Relaxed surfaces of La3IrCu5 (P-6m2)

Miller indices refer to the conventional cell with roughly a = 4.3 Å, c = 11.7 Å. A slab's termination, or an adsorbate's site, needn't be the most stable one. Unless it was free, the lattice is the bulk crystal's, which may come from another functional.

A (0001) slab (5 Cu, 1 Ir and 3 La atoms), relaxed in r2SCAN with the first 3 atoms held:
9
Lattice="4.2885 0 0 -2.1442 3.7139 0 0 0 25.378" pbc="T T F"
La 0 0 11.654
Cu 2.144 1.238 13.713
Cu 0 2.476 13.72
La 0 0 7.949
Ir 0 2.476 9.583
Cu 2.144 1.238 9.718
La 0 0 15.677
Cu 2.144 1.238 17.453
Cu 0 2.476 17.466

A (10-13) slab (20 Cu, 4 Ir and 12 La atoms), relaxed in r2SCAN with the first 18 atoms held:
36
Lattice="4.2885 0 0 2.1442 16.2266 0 0 0 24.7045" pbc="T T F"
Cu 4.288 2.281 10.52
Ir 2.144 7.726 10.554
Cu 4.288 13.172 10.589
La 2.144 4.632 11.038
La 4.288 9.97 10.971
La 2.144 15.415 11.004
Cu 2.144 1.436 11.424
Cu 4.288 6.876 11.454
Cu 2.144 12.317 11.484
Cu 4.288 15.957 13.22
Ir 4.288 5.176 13.254
Cu 2.144 10.621 13.289
La 4.288 2.082 13.738
La 2.144 7.42 13.671
La 4.288 12.864 13.704
Cu 2.144 15.112 14.124
Cu 2.144 4.326 14.154
Cu 4.288 9.767 14.184
Cu 2.144 4.847 8.07
Cu 2.144 15.765 8.133
Ir 4.288 10.624 8.309
La 2.144 12.462 8.308
La 2.144 1.746 8.412
La 4.288 7.225 8.468
Cu 2.144 9.39 8.656
Cu 4.288 4.021 8.75
Cu 4.288 14.894 8.812
Ir 2.144 2.547 15.864
Cu 2.144 13.468 15.942
Cu 4.288 8.087 15.994
La 4.288 15.873 16.246
La 4.288 4.856 16.26
La 2.144 10.352 16.29
Cu 2.144 7.198 16.619
Cu 4.288 12.592 16.599
Cu 4.288 1.784 16.805

A (11-26) slab (40 Cu, 8 Ir and 24 La atoms), relaxed in r2SCAN:
72
Lattice="7.4279 0 0 0 17.4552 0 0 0 25.8579" pbc="T T F"
La 7.234 1.241 7.949
La 7.399 7.161 7.989
Cu 1.339 15.953 8.022
Cu 1.135 4.265 8.076
Cu 6.181 4.312 8.105
Cu 1.208 10.04 8.095
Cu 6.282 10.063 8.133
La 0.094 13.074 8.057
Ir 6.318 16.259 8.229
Cu 4.845 14.391 9.035
Cu 2.446 2.649 9.307
La 3.68 5.544 9.306
Cu 2.509 8.399 9.271
Cu 4.939 8.441 9.294
La 3.787 17.199 9.309
Cu 4.884 2.697 9.376
La 3.711 11.415 9.358
Ir 2.369 14.195 9.422
Ir 6.089 12.8 10.512
Cu 1.247 1.074 10.743
Cu 1.234 6.818 10.683
Cu 6.183 6.814 10.671
Cu 6.183 1.072 10.767
La 7.41 3.974 10.758
La 7.419 15.587 10.755
La 0.069 9.775 10.86
Cu 1.154 12.606 10.858
Cu 2.477 5.269 12.137
Cu 4.944 5.265 12.148
Cu 5.095 11.142 12.137
La 3.722 13.999 12.091
La 3.72 2.377 12.22
La 3.757 8.259 12.21
Ir 2.621 11.107 12.203
Cu 2.483 16.963 12.209
Cu 4.951 16.967 12.25
La 0.006 0.855 13.638
Cu 1.237 3.719 13.608
Cu 6.197 3.723 13.649
La 0.043 12.428 13.648
Cu 1.381 9.544 13.72
Ir 6.335 9.58 13.655
Cu 1.23 15.422 13.71
Cu 6.191 15.418 13.721
La 0.008 6.687 13.767
Cu 4.868 8.08 15
La 3.783 10.912 14.998
Cu 2.469 2.159 15.091
Cu 4.961 2.157 15.115
La 3.705 5.1 15.103
La 3.697 16.712 15.1
Cu 2.469 13.873 15.187
Cu 4.948 13.868 15.175
Ir 2.375 7.886 15.346
Ir 6.083 6.491 16.436
Cu 1.17 0.534 16.482
La 0.073 3.487 16.549
La 7.425 9.271 16.5
Cu 6.159 0.582 16.551
Cu 1.225 12.246 16.564
Cu 6.223 12.288 16.586
La 7.393 15.142 16.551
Cu 1.131 6.296 16.822
Ir 2.604 4.427 17.628
Cu 2.568 10.623 17.725
Cu 5.053 4.734 17.835
La 3.808 7.613 17.801
Cu 4.922 10.646 17.763
Cu 2.467 16.375 17.752
Cu 4.849 16.422 17.781
La 3.52 1.99 17.909
La 3.685 13.525 17.868

A (10-12) slab (20 Cu, 4 Ir and 12 La atoms), relaxed in r2SCAN with the first 15 atoms held:
36
Lattice="4.2885 0 0 0 13.9405 0 0 0 28.238" pbc="T T F"
La 0 1.034 12.037
Cu 2.144 3.32 12.014
Cu 2.144 12.693 12.064
Ir 0 7.344 13.085
La 2.144 9.626 13.059
Cu 0 12.028 13.108
Cu 2.144 1.995 14.106
Cu 2.144 6.685 14.132
La 0 4.403 14.158
Cu 0 1.341 15.157
Cu 0 10.714 15.207
La 2.144 12.995 15.18
Ir 2.144 5.365 16.228
La 0 7.647 16.201
Cu 2.144 10.049 16.251
Cu 2.144 6.106 8.118
La 0 8.416 8.12
Cu 0 5.382 8.922
La 2.144 3.069 8.986
Cu 0 0.854 9.129
Ir 2.144 9.529 9.689
La 0 11.629 9.942
Cu 2.144 0.121 9.979
Cu 0 3.949 10.917
Cu 0 8.768 11.023
La 2.144 6.434 11.071
Cu 0 4.744 17.213
Cu 0 13.912 17.239
La 2.144 2.397 17.438
Cu 2.144 13.19 18.097
La 0 10.98 18.229
Cu 2.144 8.706 18.341
Cu 0 7.995 19.158
Ir 0 3.5 19.256
La 2.144 5.534 19.355
Cu 2.144 2.724 20.381
